Relaxed surfaces of TaW2Si6 (I4/mmm)

Miller indices refer to the conventional cell with roughly a = 3.2 Å, c = 23.8 Å. A slab's termination, or an adsorbate's site, needn't be the most stable one. Unless it was free, the lattice is the bulk crystal's, which may come from another functional.

A (103) slab (24 Si, 4 Ta and 8 W atoms), relaxed in r2SCAN:
36
Lattice="3.2263 0 0 -1.6131 12.8363 0 0 0 25.8919" pbc="T T F"
Si 0 2.388 7.614
Si 1.614 6.553 7.564
Si 0.001 11.097 7.567
Ta 1.614 9.154 8.42
W 1.614 0.628 8.577
W 0.001 4.821 8.551
Si 0.001 7.316 9.36
Si 1.613 11.671 9.414
Si 1.613 3.066 9.452
Si 1.614 5.488 10.432
Si 0 9.852 10.426
Si 0 1.251 10.457
Ta 1.613 7.974 11.429
W 0 3.67 11.481
W 0 12.27 11.465
Si 0 6.103 12.437
Si 1.613 10.449 12.446
Si 1.613 1.864 12.454
Si 0 0.025 13.438
Si 1.613 4.277 13.446
Si 0 8.623 13.455
W 0 2.456 14.427
W 0 11.055 14.411
Ta 1.613 6.751 14.463
Si 1.613 0.638 15.435
Si 0 4.873 15.466
Si 1.613 9.238 15.46
Si 1.613 11.66 16.44
Si 1.613 3.055 16.478
Si -0.001 7.41 16.532
W 0 1.261 17.315
W -0.001 9.904 17.341
Ta 1.612 5.571 17.472
Si -0.001 3.628 18.325
Si 1.613 8.173 18.328
Si 0 12.337 18.277

A (110) slab (30 Si, 5 Ta and 10 W atoms), relaxed in r2SCAN:
45
Lattice="4.5627 0 0 -2.2813 11.8891 0 0 0 24.0253" pbc="T T F"
Ta 0 0 7.422
Si 2.281 1.389 7.38
Si 0 2.761 7.448
Si 0.002 5.251 7.437
Si 2.28 6.638 7.437
Si 2.281 9.128 7.448
Si 0 10.5 7.38
W 2.282 4.017 7.603
W 0 7.872 7.603
Ta 2.281 0 9.69
Si 0 1.348 9.674
Si 2.281 2.687 9.716
Si 2.281 5.29 9.734
Si 0 6.599 9.734
Si 0 9.202 9.716
Si 2.281 10.542 9.674
W 0 3.995 9.775
W 2.281 7.894 9.775
Ta 0 0 12.013
Si 2.281 1.351 12.013
Si 0 2.663 12.013
W 2.281 3.982 12.013
Si 0 5.291 12.013
Si 2.282 6.598 12.013
W 0 7.907 12.013
Si 2.281 9.226 12.013
Si 0 10.538 12.013
W 0 3.995 14.25
W 2.281 7.894 14.25
Ta 2.281 0 14.336
Si 2.281 2.687 14.309
Si 2.281 5.29 14.291
Si 0 6.599 14.291
Si 0 9.202 14.309
Si 0 1.348 14.351
Si 2.281 10.542 14.351
W 2.282 4.017 16.423
W 0 7.872 16.423
Ta 0 0 16.603
Si 2.281 1.389 16.645
Si 0 2.761 16.577
Si 0.002 5.251 16.588
Si 2.28 6.638 16.588
Si 2.281 9.128 16.577
Si 0 10.5 16.645

A (105) slab (24 Si, 4 Ta and 8 W atoms), relaxed in r2SCAN with the first 14 atoms held:
36
Lattice="3.2263 0 0 -1.6131 14.3669 0 0 0 25.8562" pbc="T T F"
Si 1.613 13.303 10.987
Si 0 5.091 11.263
W 0 11.335 11.601
Si 1.613 3.086 11.852
Si 1.613 9.347 12.201
W 0 1.097 12.452
Si 0 7.341 12.79
Si 0 13.496 13.066
Ta 1.613 5.311 13.361
Si 1.613 11.492 13.656
Si 0 3.28 13.933
W 0 9.524 14.271
Si 1.613 1.274 14.522
Si 1.613 7.535 14.871
Si 0 11.042 7.504
Ta 1.613 9.004 8.036
Si 0 0.674 8.423
Si 0 7.027 8.562
W 0 13.122 9.004
Si 1.613 4.775 9.266
Si 1.613 11.188 9.454
W 0 2.874 9.851
Si 0 9.186 10.101
Si 1.613 0.944 10.359
Ta 1.613 7.109 10.627
W 1.613 13.679 15.126
Si 0 5.518 15.528
Si 0 11.671 15.735
Ta 1.613 3.517 16.067
Si 1.614 9.699 16.368
Si 0 1.467 16.522
W 0 7.773 16.862
Si 0 13.821 17.207
Si 1.613 5.875 17.448
W 1.614 11.847 17.666
Si 0 9.961 18.3

A (001) slab (6 Si, 1 Ta and 2 W atoms), relaxed in r2SCAN with the first 3 atoms held:
9
Lattice="3.2263 0 0 0 3.2263 0 0 0 25.4601" pbc="T T F"
Si 1.613 1.613 11.369
W 0 0 12.653
Si 1.613 1.613 13.962
Si 0 0 7.558
W 1.613 1.613 8.8
Si 0 0 10.062
Si 0 0 15.273
Ta 1.613 1.613 16.637
Si 0 0 17.832

A (107) slab (30 Si, 5 Ta and 10 W atoms), relaxed in r2SCAN:
45
Lattice="3.2263 0 0 -1.6131 16.397 0 0 0 26.3408" pbc="T T F"
Si 0 3.753 7.588
W 1.613 1.807 7.899
Si 1.613 16.193 8.004
Si 0 14.11 8.287
Ta 1.613 12.051 8.47
Si 0 10.002 8.673
Si 1.613 7.614 9.024
W 0 5.664 9.346
Si 1.613 3.684 9.546
Si 0 1.646 9.832
W 0 15.962 10.079
Si 1.613 13.92 10.297
Si 0 11.852 10.531
Ta 1.613 9.718 10.716
Si 0 7.619 11.044
Si 1.613 5.563 11.345
W 0 3.495 11.677
Si 1.613 1.466 11.909
Si 1.613 15.78 12.137
W 0 13.736 12.388
Si 1.613 11.658 12.626
Si 0 9.601 12.87
Ta 1.613 7.51 13.17
Si 0 5.419 13.47
Si 1.613 3.361 13.715
W 0 1.283 13.952
Si 0 15.637 14.203
Si 1.613 13.554 14.432
W 0 11.525 14.663
Si 1.613 9.456 14.996
Si 0 7.401 15.297
Ta 1.613 5.302 15.624
Si 0 3.168 15.809
Si 1.613 1.1 16.044
W 1.613 15.455 16.261
Si 0 13.373 16.509
Si 1.613 11.336 16.794
W 0 9.356 16.995
Si 1.613 7.406 17.317
Si 0 5.017 17.667
Ta 1.613 2.968 17.87
Si 0 0.91 18.053
Si 0 15.224 18.337
W 1.613 13.212 18.441
Si 0 11.266 18.753

A (112) slab (60 Si, 10 Ta and 20 W atoms), relaxed in r2SCAN:
90
Lattice="4.5627 0 0 0 24.2121 0 0 0 26.1023" pbc="T T F"
Ta 0 0.152 7.603
Si 2.281 1.432 7.561
Si 2.281 13.465 7.915
Si 0 2.733 8.037
Si 0 14.879 8.015
W 2.281 3.94 8.343
Si 0 5.191 8.414
W 2.281 15.979 8.367
Si 0 17.269 8.434
Si 2.281 6.539 8.688
Si 2.281 18.591 8.702
W 0 7.715 9.107
W 0 19.781 9.1
Si 2.281 8.994 9.213
Si 2.281 21.028 9.168
Si 0 22.35 9.195
Si 0 10.293 9.385
Ta 2.281 23.834 9.523
Ta 2.281 11.661 9.702
Si 0 12.964 9.715
Si 0 0.991 9.943
Si 2.281 2.24 10.157
Si 2.281 14.292 10.25
W 0 3.511 10.497
W 0 15.587 10.497
Si 2.281 4.787 10.688
Si 2.281 16.854 10.701
Si 0 6.068 10.954
Si 0 18.135 10.956
W 2.281 7.327 11.239
W 2.281 19.404 11.215
Si 0 8.619 11.44
Si 0 20.706 11.413
Si 2.281 22.022 11.597
Si 2.281 9.927 11.694
Ta 0 23.34 11.829
Ta 0 11.241 11.938
Si 2.281 0.461 12.124
Si 2.281 12.552 12.178
Si 0 1.759 12.423
Si 0 13.847 12.43
W 2.281 3.052 12.666
W 2.281 15.158 12.7
Si 0 4.338 12.936
Si 0 16.439 12.931
Si 2.281 5.618 13.167
Si 2.281 17.73 13.171
W 0 6.905 13.437
W 0 19.011 13.402
Si 2.281 8.198 13.68
Si 2.281 20.322 13.672
Si 0 21.616 13.924
Si 0 9.496 13.978
Ta 2.281 22.928 14.164
Ta 2.281 10.829 14.274
Si 0 0.029 14.408
Si 0 12.147 14.505
Si 2.281 1.337 14.662
Si 2.281 13.462 14.689
W 0 2.63 14.863
W 0 14.764 14.888
Si 2.281 3.888 15.149
Si 2.281 16.033 15.146
Si 0 5.169 15.414
Si 0 17.315 15.401
W 2.281 6.445 15.605
W 2.281 18.581 15.605
Si 0 7.717 15.946
Si 0 19.877 15.852
Si 2.281 8.966 16.159
Si 2.281 21.204 16.387
Ta 0 22.508 16.401
Ta 0 10.334 16.579
Si 2.281 23.875 16.718
Si 0 0.963 16.889
Si 2.281 11.819 16.908
Si 0 13.141 16.935
W 2.281 2.242 16.995
W 2.281 14.387 17.002
Si 0 3.417 17.414
Si 0 15.578 17.4
Si 2.281 4.765 17.688
Si 2.281 16.899 17.669
W 0 18.19 17.735
W 0 6.017 17.76
Si 2.281 7.224 18.065
Si 2.281 19.29 18.088
Si 0 20.704 18.188
Si 0 8.525 18.541
Ta 2.281 9.805 18.499

A (109) slab (36 Si, 6 Ta and 12 W atoms), relaxed in r2SCAN:
54
Lattice="3.2263 0 0 -1.6131 18.7652 0 0 0 25.1926" pbc="T T F"
Si -0.001 6.841 7.408
Si 1.613 0.453 7.483
Si 1.614 4.425 7.455
Ta 1.613 8.897 7.479
Si 0 10.963 7.55
Si 1.613 13.05 7.513
W 0 2.477 7.585
Si 1.613 17.017 7.599
W 0 15.064 7.675
Ta 1.613 6.293 9.401
Si 1.613 2.077 9.509
Si 0 4.151 9.459
Si -0.001 8.436 9.491
Si 1.613 10.513 9.523
W 1.613 18.741 9.523
W -0.001 12.569 9.563
Si 1.613 14.651 9.576
Si 0 16.694 9.581
Si 0 5.906 11.527
Si 1.613 7.974 11.547
Si 0 1.669 11.557
Ta 1.613 3.788 11.569
W 0 10.063 11.575
Si 1.613 12.125 11.579
Si 0 14.214 11.617
W 1.613 16.269 11.631
Si 0 18.346 11.578
Ta 1.613 1.292 13.623
Si 0 3.412 13.636
Si 1.613 5.5 13.614
W 0 7.577 13.561
Si 1.614 9.632 13.576
Si 0 11.721 13.613
W 1.613 13.783 13.617
Si 0 15.872 13.646
Si 1.613 17.94 13.666
Si 1.614 7.152 15.611
Si 0 9.195 15.617
W 1.614 11.277 15.629
Si 0 0.93 15.733
Si 1.613 3.004 15.684
W 0 5.105 15.67
Si 0 13.333 15.669
Si 1.614 15.41 15.701
Ta 0 17.553 15.792
W 1.613 8.782 17.517
W 0 2.604 17.608
Si 0 6.829 17.593
Si 1.613 12.883 17.643
Si 1.613 0.656 17.738
Si 1.614 4.628 17.709
Si 0 10.796 17.679
Ta 0.001 14.949 17.713
Si 1.614 17.005 17.784

A (102) slab (42 Si, 7 Ta and 14 W atoms), relaxed in r2SCAN:
63
Lattice="3.2263 0 0 0 24.6382 0 0 0 26.6426" pbc="T T F"
Si 0 12.949 7.588
Si 1.613 8.374 8.063
W 0 15.336 8.345
Si 0 4.212 8.588
Ta 1.613 11.064 8.625
Si 0 17.847 8.945
Si 1.613 0.084 9.047
W 0 6.755 9.235
Si 1.613 13.68 9.346
Si 0 20.245 9.566
W 1.613 2.568 9.748
Si 0 9.332 9.762
Si 1.613 16.198 10.085
Ta 0 22.895 10.124
Si 1.613 5.105 10.329
Si 0 11.979 10.547
Si 0 0.883 10.813
W 1.613 18.647 10.862
Si 1.613 7.637 11.025
W 0 14.481 11.323
Si 1.613 21.194 11.328
Si 0 3.416 11.538
Ta 1.613 10.222 11.744
Si 0 16.989 12.016
Si 1.613 23.819 12.053
W 0 5.949 12.268
Si 1.613 12.785 12.494
W 1.613 1.732 12.744
Si 0 19.528 12.686
Si 0 8.475 12.954
Si 1.613 15.302 13.2
Ta 0 22.103 13.321
Si 1.613 4.266 13.442
Si 0 11.094 13.689
W 1.613 17.836 13.899
Si 0 0.04 13.956
Si 1.613 6.783 14.149
W 0 13.62 14.375
Si 0 2.58 14.627
Si 1.613 20.388 14.589
Ta 1.613 9.347 14.898
Si 0 16.152 15.104
W 0 5.088 15.32
Si 1.613 23.013 15.314
Si 1.613 11.931 15.617
W 1.613 0.922 15.781
Si 0 18.685 15.829
Si 0 7.589 16.095
Si 1.613 14.464 16.313
Ta 0 21.312 16.519
Si 1.613 3.37 16.558
Si 0 10.237 16.881
W 1.613 17.001 16.895
Si 0 23.962 17.077
Si 1.613 5.889 17.297
W 0 12.814 17.407
Si 1.613 19.484 17.596
Si 0 1.722 17.698
Ta 1.613 8.505 18.018
Si 0 15.356 18.055
W 0 4.233 18.297
Si 1.613 11.195 18.579
Si 0 6.619 19.054
